Relaxed surfaces of CaPCs4 (P4/nmm)

Miller indices refer to the conventional cell with roughly a = 5.2 Å, c = 31.6 Å. A slab's termination, or an adsorbate's site, needn't be the most stable one. Unless it was free, the lattice is the bulk crystal's, which may come from another functional.

A (001) slab (2 Ca, 8 Cs and 2 P atoms), relaxed in r2SCAN with the first 5 atoms held:
12
Lattice="5.2096 0 0 0 5.2096 0 0 0 45.2401" pbc="T T F"
Cs 1.302 1.302 13.936
Cs 3.907 3.907 16.403
Cs 1.302 1.302 20.316
Cs 3.907 3.907 24.568
Cs 1.302 1.302 28.886
Cs 3.907 3.907 8.109
P 1.302 1.302 9.823
Ca 3.907 1.302 11.11
Ca 1.302 3.907 11.11
P 3.907 3.907 12.464
Cs 3.907 3.907 33.225
Cs 1.302 1.302 37.514

A (001) slab (2 Ca, 8 Cs and 2 P atoms, net moment 0.3 μB), relaxed in r2SCAN with the first 5 atoms held:
12
Lattice="5.2096 0 0 0 5.2096 0 0 0 45.2401" pbc="T T F"
Cs 1.302 1.302 13.936
Cs 3.907 3.907 16.403
Cs 1.302 1.302 20.316
Cs 3.907 3.907 24.568
Cs 1.302 1.302 28.886
Cs 3.907 3.907 8.103
P 1.302 1.302 9.823
Ca 3.907 1.302 11.109
Ca 1.302 3.907 11.109
P 3.907 3.907 12.471
Cs 3.907 3.907 33.083
Cs 1.302 1.302 37.341

A (001) slab (2 Ca, 8 Cs and 2 P atoms, net moment 1 μB), relaxed in r2SCAN with the first 8 atoms held:
12
Lattice="5.2096 0 0 0 5.2096 0 0 0 43.456" pbc="T T F"
Cs 3.907 3.907 16.759
Cs 1.302 1.302 20.672
Cs 3.907 3.907 23.14
P 1.302 1.302 24.675
Ca 3.907 1.302 26.013
Ca 1.302 3.907 26.013
P 3.907 3.907 27.351
Cs 1.302 1.302 28.886
Cs 3.907 3.907 8.156
Cs 1.302 1.302 12.404
Cs 3.907 3.907 31.403
Cs 1.302 1.302 35.392

A (103) slab (6 Ca, 24 Cs and 6 P atoms, net moment 1.1 μB), relaxed in r2SCAN:
36
Lattice="5.2096 0 0 0 35.0094 0 0 0 30.1307" pbc="T T F"
Cs 3.907 0.668 8.097
Cs 3.907 27.876 8.393
Cs 1.302 22.272 9.193
Ca 3.907 32.253 9.59
P 1.302 33.504 10.015
Cs 3.907 17.033 10.063
Cs 3.907 6.529 10.57
Cs 1.302 11.857 10.712
P 3.907 29.979 11.191
Cs 1.302 1.835 11.581
Ca 1.302 31.106 11.695
Cs 1.302 27.378 12.285
Cs 3.907 33.64 13.181
Cs 3.907 24.14 13.51
Ca 3.907 29.88 14.043
Cs 1.302 19.395 14.322
P 1.302 31.047 14.651
Cs 3.907 14.414 15.005
Cs 1.302 8.967 15.126
P 3.907 27.344 15.479
Cs 3.907 3.986 15.809
Ca 1.302 28.51 16.088
Cs 1.302 34.251 16.621
Cs 1.302 24.751 16.949
Cs 3.907 31.013 17.846
Ca 3.907 27.285 18.436
Cs 3.907 21.546 18.55
P 1.302 28.411 18.94
Cs 3.907 11.525 19.419
Cs 1.302 16.852 19.561
Cs 1.302 6.348 20.068
P 3.907 24.887 20.116
Ca 1.302 26.138 20.541
Cs 3.907 1.109 20.938
Cs 1.302 30.515 21.738
Cs 1.302 22.713 22.033
